Relaxed structures: Fm-3m YSb(100) on Immm RbO(011)

8 cells of YSb(100) on 8 of RbO(011), with [01-3] along [11-1]; the film is strained by +3.2% and −3.7% in the plane and +0.3% along its normal. The learned potential PET-MAD placed the film on the substrate, for up to three pairs of terminations. DFT then relaxed up to 6 Å on each side of the interface, with the rest of the substrate held and the rest of the film rigid, and the same atoms of each slab alone.

The interface (64 O, 64 Rb, 32 Sb and 32 Y atoms), relaxed in r2SCAN+rVV10:
192
Lattice="-4.14 -9.2067 0 14.4901 -4.6033 0 0 0 43.2" pbc="T T F"
Rb 6.197 -12.182 7.088
Rb 10.337 -12.182 7.088
Rb -0.013 -7.579 7.088
Rb 4.127 -7.579 7.088
Rb 8.267 -7.579 7.088
Rb 12.407 -7.579 7.088
Rb 2.057 -2.975 7.088
Rb 6.197 -2.975 7.088
O -2.086 -9.355 7.644
O 2.054 -9.355 7.644
O 6.194 -9.355 7.644
O 10.334 -9.355 7.644
O -0.016 -4.752 7.644
O 4.124 -4.752 7.644
O 8.264 -4.752 7.644
O 12.404 -4.752 7.644
O 8.263 -12.97 8.792
O -2.087 -8.367 8.792
O 2.053 -8.367 8.792
O 6.193 -8.367 8.792
O 10.333 -8.367 8.792
O -0.017 -3.763 8.792
O 4.123 -3.763 8.792
O 8.263 -3.763 8.792
Rb -0.011 -10.162 9.333
Rb 4.129 -10.162 9.333
Rb 8.269 -10.162 9.333
Rb -2.082 -5.559 9.333
Rb 2.058 -5.559 9.333
Rb 6.198 -5.559 9.333
Rb 10.339 -5.559 9.333
Rb -0.011 -0.956 9.333
Rb 8.28 -12.904 11.655
Rb -2.07 -8.301 11.655
Rb 2.07 -8.301 11.655
Rb 6.21 -8.301 11.655
Rb 10.35 -8.301 11.655
Rb 0 -3.698 11.655
Rb 4.14 -3.698 11.655
Rb 8.28 -3.698 11.655
O 0 -10.106 12.192
O 4.14 -10.106 12.192
O 8.28 -10.106 12.192
O -2.07 -5.503 12.192
O 2.07 -5.503 12.192
O 6.21 -5.503 12.192
O 10.35 -5.503 12.192
O 0 -0.9 12.192
O 10.35 -13.73 13.348
O 0 -9.127 13.348
O 4.14 -9.127 13.348
O 8.28 -9.127 13.348
O 12.42 -9.127 13.348
O 2.07 -4.524 13.348
O 6.21 -4.524 13.348
O 10.35 -4.524 13.348
Rb 2.07 -10.932 13.884
Rb 6.21 -10.932 13.884
Rb 10.35 -10.932 13.884
Rb 0 -6.329 13.884
Rb 4.14 -6.329 13.884
Rb 8.28 -6.329 13.884
Rb 12.42 -6.329 13.884
Rb 2.07 -1.726 13.884
Rb 10.35 -13.661 16.196
Rb 0 -9.058 16.196
Rb 4.14 -9.058 16.196
Rb 8.28 -9.058 16.196
Rb 12.42 -9.058 16.196
Rb 2.07 -4.454 16.196
Rb 6.21 -4.454 16.196
Rb 10.35 -4.454 16.196
O 2.07 -10.863 16.732
O 6.21 -10.863 16.732
O 10.35 -10.863 16.732
O 0 -6.26 16.732
O 4.14 -6.26 16.732
O 8.28 -6.26 16.732
O 12.42 -6.26 16.732
O 2.07 -1.656 16.732
O 2.07 -9.884 17.889
O 6.21 -9.884 17.889
O 10.35 -9.884 17.889
O 0 -5.28 17.889
O 4.14 -5.28 17.889
O 8.28 -5.28 17.889
O 12.42 -5.28 17.889
O 2.07 -0.677 17.889
Rb 4.14 -11.695 18.423
Rb 8.28 -11.687 18.439
Rb -2.065 -7.076 18.441
Rb 2.071 -7.079 18.432
Rb 6.205 -7.085 18.433
Rb 10.351 -7.089 18.433
Rb 0.001 -2.475 18.442
Rb 4.139 -2.479 18.437
Rb -2.051 -9.789 20.749
Rb 2.075 -9.809 20.721
Rb 6.211 -9.827 20.74
Rb 10.359 -9.837 20.775
Rb 0.016 -5.194 20.767
Rb 4.144 -5.193 20.752
Rb 8.273 -5.235 20.751
Rb 12.414 -5.212 20.762
O 4.134 -11.662 21.24
O 8.271 -11.669 21.318
O 6.188 -7.059 21.279
O 10.349 -7.066 21.268
O -2.042 -7.04 21.318
O 2.084 -7.035 21.267
O 0.026 -2.425 21.317
O 4.151 -2.429 21.308
O 4.133 -10.644 22.314
O 2.088 -6.013 22.337
O 8.262 -10.631 22.375
O 10.344 -6.069 22.361
O -2.036 -6.019 22.392
O 6.189 -6.045 22.356
O 0.017 -1.362 22.353
O 4.168 -1.379 22.356
Rb 8.256 -7.85 23.025
Rb 6.215 -3.207 23.046
Rb 6.177 -12.431 23.058
Rb 10.37 -12.397 23.085
Rb 0.052 -7.821 23.07
Rb 4.103 -7.829 23.061
Rb 12.459 -7.802 23.052
Rb 2.09 -3.112 23.106
Sb 4.319 -10.418 26.543
Sb 10.269 -10.977 26.617
Sb -1.635 -9.842 26.552
Sb 1.735 -6.967 26.586
Sb 11.052 -4.665 26.592
Sb 5.091 -4.094 26.61
Sb -0.847 -3.516 26.626
Sb 7.681 -7.533 26.657
Y 7.298 -10.697 26.901
Y 1.34 -10.131 26.896
Y 10.659 -7.819 26.944
Y 4.71 -7.245 26.95
Y -1.251 -6.666 26.905
Y 14.026 -4.965 26.915
Y 8.074 -4.38 26.934
Y 2.123 -3.815 26.962
Y 10.269 -10.993 29.811
Y 4.319 -10.418 29.801
Y -1.63 -9.835 29.799
Y 7.683 -7.543 29.827
Y 1.727 -6.973 29.81
Y 11.051 -4.656 29.81
Y 5.099 -4.083 29.816
Y -0.856 -3.513 29.82
Sb 7.292 -10.705 29.893
Sb 1.344 -10.131 29.888
Sb 10.66 -7.824 29.913
Sb 4.704 -7.253 29.914
Sb -1.245 -6.678 29.894
Sb 14.025 -4.952 29.898
Sb 8.074 -4.372 29.906
Sb 2.122 -3.8 29.918
Sb 10.271 -10.993 32.903
Sb 4.319 -10.418 32.903
Sb -1.632 -9.842 32.903
Sb 7.683 -7.541 32.903
Sb 1.732 -6.965 32.903
Sb 11.047 -4.663 32.903
Sb 5.096 -4.088 32.903
Sb -0.855 -3.513 32.903
Y 7.295 -10.707 32.993
Y 1.344 -10.131 32.993
Y 10.659 -7.83 32.993
Y 4.707 -7.254 32.993
Y -1.244 -6.679 32.993
Y 14.023 -4.952 32.993
Y 8.071 -4.377 32.993
Y 2.12 -3.802 32.993
Y 10.268 -10.997 35.894
Y 4.317 -10.421 35.894
Y -1.634 -9.846 35.894
Y 7.681 -7.544 35.894
Y 1.729 -6.969 35.894
Y 11.044 -4.667 35.894
Y 5.093 -4.092 35.894
Y -0.858 -3.516 35.894
Sb 7.294 -10.707 36.159
Sb 1.343 -10.131 36.159
Sb 10.658 -7.83 36.159
Sb 4.707 -7.254 36.159
Sb -1.244 -6.679 36.159
Sb 14.022 -4.952 36.159
Sb 8.071 -4.377 36.159
Sb 2.119 -3.802 36.159

The strained slab of Fm-3m YSb(100) alone (32 Sb and 32 Y atoms), relaxed in r2SCAN+rVV10:
64
Lattice="-4.14 -9.2067 0 14.4901 -4.6033 0 0 0 23.04" pbc="T T F"
Sb 10.269 -10.996 6.763
Sb 4.318 -10.421 6.763
Sb -1.633 -9.845 6.763
Sb 7.682 -7.543 6.763
Sb 1.73 -6.968 6.763
Sb 11.045 -4.666 6.763
Sb 5.094 -4.091 6.763
Sb -0.857 -3.516 6.763
Y 7.293 -10.709 7.009
Y 1.342 -10.134 7.009
Y 10.657 -7.832 7.009
Y 4.706 -7.257 7.009
Y -1.245 -6.681 7.009
Y 14.021 -4.955 7.009
Y 8.07 -4.38 7.009
Y 2.118 -3.804 7.009
Y 10.268 -10.999 9.922
Y 4.317 -10.423 9.922
Y -1.634 -9.848 9.922
Y 7.681 -7.546 9.922
Y 1.73 -6.971 9.922
Y 11.045 -4.669 9.922
Y 5.093 -4.094 9.922
Y -0.858 -3.518 9.922
Sb 7.293 -10.711 10.017
Sb 1.342 -10.135 10.017
Sb 10.657 -7.833 10.017
Sb 4.705 -7.258 10.017
Sb -1.246 -6.683 10.017
Sb 14.021 -4.956 10.017
Sb 8.069 -4.381 10.017
Sb 2.118 -3.805 10.017
Sb 10.267 -11.001 13.02
Sb 4.316 -10.426 13.02
Sb -1.636 -9.85 13.02
Sb 7.679 -7.548 13.02
Sb 1.728 -6.973 13.02
Sb 11.043 -4.671 13.02
Sb 5.092 -4.096 13.02
Sb -0.859 -3.52 13.02
Y 7.291 -10.715 13.11
Y 1.34 -10.139 13.11
Y 10.655 -7.837 13.11
Y 4.703 -7.262 13.11
Y -1.248 -6.687 13.11
Y 14.018 -4.96 13.11
Y 8.067 -4.385 13.11
Y 2.116 -3.81 13.11
Y 10.264 -11.005 16.011
Y 4.313 -10.429 16.011
Y -1.638 -9.854 16.011
Y 7.677 -7.552 16.011
Y 1.725 -6.977 16.011
Y 11.04 -4.675 16.011
Y 5.089 -4.099 16.011
Y -0.862 -3.524 16.011
Sb 7.29 -10.714 16.276
Sb 1.339 -10.139 16.276
Sb 10.654 -7.837 16.276
Sb 4.703 -7.262 16.276
Sb -1.248 -6.687 16.276
Sb 14.018 -4.96 16.276
Sb 8.067 -4.385 16.276
Sb 2.115 -3.81 16.276
